Relaxed crystal structures

Ru3Ge2 (R-3m), relaxed in r2SCAN:
{"group": "R-3m", "cell": {"a": 2.911, "c": 28.879}, "sites": [["Ru", "3a", 0, 0, 0], ["Ru", "6c", 0, 0, 0.1299], ["Ge", "6c", 0, 0, 0.2675]]}

Ru3Ge2 (Pnma), relaxed in r2SCAN:
{"group": "Pnma", "cell": {"a": 5.371, "b": 4, "c": 13.017}, "sites": [["Ru", "4c", 0.8269, 0.25, 0.062], ["Ru", "4c", 0.5278, 0.25, 0.871], ["Ru", "4c", 0.1652, 0.25, 0.2341], ["Ge", "4c", 0.2989, 0.25, 0.0478], ["Ge", "4c", 0.0807, 0.25, 0.821]]}

Ru3Ge2 (I4/mmm), relaxed in r2SCAN:
{"group": "I4/mmm", "cell": {"a": 2.964, "c": 15.53}, "sites": [["Ru", "2a", 0, 0, 0], ["Ru", "4e", 0, 0, 0.1905], ["Ge", "4e", 0, 0, 0.4006]]}

Ru3Ge2 (Pnma), relaxed in r2SCAN:
{"group": "Pnma", "cell": {"a": 6.984, "b": 5.276, "c": 8.257}, "sites": [["Ru", "8d", 0.2653, -0.0004, 0.121], ["Ru", "4c", 0.9304, 0.25, 0.1212], ["Ge", "4c", 0.5694, 0.25, 0.0977], ["Ge", "4c", 0.6046, 0.25, 0.6416]]}

Ru3Ge2 (P4132), relaxed in r2SCAN:
{"group": "P4_132", "cell": {"a": 6.579}, "sites": [["Ge", "8c", 0.0332, 0.0332, 0.0332], ["Ru", "12d", 0.125, 0.1848, 0.4348]]}

Ru3Ge2 (P21/m), relaxed in r2SCAN:
{"group": "P2_1/m", "cell": {"a": 5.325, "b": 4.117, "c": 12.657, "beta": 98.43}, "sites": [["Ru", "2e", 0.1816, 0.25, 0.0362], ["Ru", "2e", 0.5302, 0.75, 0.1301], ["Ru", "2e", 0.0498, 0.75, 0.1692], ["Ru", "2e", 0.7611, 0.25, 0.2642], ["Ru", "2e", 0.451, 0.75, 0.3512], ["Ru", "2e", 0.1548, 0.25, 0.4536], ["Ge", "2e", 0.7181, 0.25, 0.0612], ["Ge", "2e", 0.2854, 0.25, 0.2396], ["Ge", "2e", 0.9444, 0.75, 0.353], ["Ge", "2e", 0.6432, 0.25, 0.4521]]}

Ru3Ge2 (P21/m), relaxed in r2SCAN:
{"group": "P2_1/m", "cell": {"a": 5.303, "b": 4.268, "c": 48.349, "beta": 91.7}, "sites": [["Ru", "2e", 0.0028, 0.25, 0.0164], ["Ru", "2e", 0.504, 0.25, 0.0167], ["Ru", "2e", 0.258, 0.75, 0.0332], ["Ru", "2e", 0.7574, 0.75, 0.033], ["Ru", "2e", 0.2748, 0.25, 0.064], ["Ru", "2e", 0.7647, 0.25, 0.0644], ["Ru", "2e", 0.0225, 0.75, 0.0808], ["Ru", "2e", 0.5203, 0.75, 0.0808], ["Ru", "2e", 0.5198, 0.25, 0.1143], ["Ru", "2e", 0.2033, 0.75, 0.1372], ["Ru", "2e", 0.8824, 0.25, 0.1618], ["Ru", "2e", 0.558, 0.75, 0.1869], ["Ru", "2e", 0.2336, 0.25, 0.212], ["Ru", "2e", 0.9107, 0.75, 0.2368], ["Ru", "2e", 0.5862, 0.25, 0.2618], ["Ru", "2e", 0.2621, 0.75, 0.2868], ["Ru", "2e", 0.9374, 0.25, 0.3119], ["Ru", "2e", 0.6126, 0.75, 0.3369], ["Ru", "2e", 0.2875, 0.25, 0.362], ["Ru", "2e", 0.9625, 0.75, 0.3871], ["Ru", "2e", 0.6376, 0.25, 0.4122], ["Ru", "2e", 0.3127, 0.75, 0.4372], ["Ru", "2e", 0.9877, 0.25, 0.4623], ["Ru", "2e", 0.6626, 0.75, 0.4874], ["Ge", "2e", 0.0388, 0.25, 0.1108], ["Ge", "2e", 0.7146, 0.75, 0.1331], ["Ge", "2e", 0.3799, 0.25, 0.1622], ["Ge", "2e", 0.0527, 0.75, 0.1856], ["Ge", "2e", 0.7345, 0.25, 0.2113], ["Ge", "2e", 0.4087, 0.75, 0.2361], ["Ge", "2e", 0.0846, 0.25, 0.2616], ["Ge", "2e", 0.7603, 0.75, 0.2865], ["Ge", "2e", 0.4365, 0.25, 0.3117], ["Ge", "2e", 0.1117, 0.75, 0.3367], ["Ge", "2e", 0.787, 0.25, 0.3619], ["Ge", "2e", 0.4623, 0.75, 0.387], ["Ge", "2e", 0.1375, 0.25, 0.4121], ["Ge", "2e", 0.8125, 0.75, 0.4372], ["Ge", "2e", 0.4874, 0.25, 0.4623], ["Ge", "2e", 0.1625, 0.75, 0.4874]]}

Ru3Ge2 (P2/m), relaxed in r2SCAN:
{"group": "P2/m", "cell": {"a": 5.308, "b": 4.124, "c": 12.66, "beta": 97.85}, "sites": [["Ru", "1a", 0, 0, 0], ["Ge", "1d", 0.5, 0, 0], ["Ru", "2n", 0.6939, 0.5, 0.0872], ["Ge", "2n", 0.167, 0.5, 0.11], ["Ru", "2m", 0.4002, 0, 0.1827], ["Ru", "2m", 0.9096, 0, 0.2172], ["Ru", "2n", 0.2618, 0.5, 0.3127], ["Ge", "2n", 0.7219, 0.5, 0.2883], ["Ru", "2m", 0.6271, 0, 0.4008], ["Ge", "2m", 0.1341, 0, 0.4016], ["Ru", "1f", 0, 0.5, 0.5], ["Ge", "1h", 0.5, 0.5, 0.5]]}

Ru3Ge2 (P21), relaxed in r2SCAN:
{"group": "P2_1", "cell": {"a": 4.935, "b": 4.781, "c": 24.056, "beta": 94.83}, "sites": [["Ru", "2a", 0.019, 0, 0.3297], ["Ru", "2a", 0.0721, 0.495, 0.8729], ["Ru", "2a", 0.0917, 0.2227, 0.5261], ["Ru", "2a", 0.1556, 0.4949, 0.0749], ["Ru", "2a", 0.2314, 0.7229, 0.5711], ["Ru", "2a", 0.2375, 0.4992, 0.2773], ["Ru", "2a", 0.266, 0.0563, 0.4337], ["Ru", "2a", 0.2829, 0.7378, 0.7718], ["Ru", "2a", 0.3647, 0.7418, 0.9738], ["Ru", "2a", 0.4166, 0.5486, 0.4738], ["Ru", "2a", 0.4266, 0.2191, 0.6225], ["Ru", "2a", 0.4466, 0.7419, 0.1761], ["Ge", "2a", 0.015, 0.028, 0.8309], ["Ge", "2a", 0.0903, 0.5354, 0.3779], ["Ge", "2a", 0.097, 0.0279, 0.0332], ["Ge", "2a", 0.18, 0.03, 0.2351], ["Ge", "2a", 0.2968, 0.2034, 0.7295], ["Ge", "2a", 0.389, 0.2089, 0.9321], ["Ge", "2a", 0.4609, 0.6964, 0.6655], ["Ge", "2a", 0.4718, 0.2086, 0.1343]]}
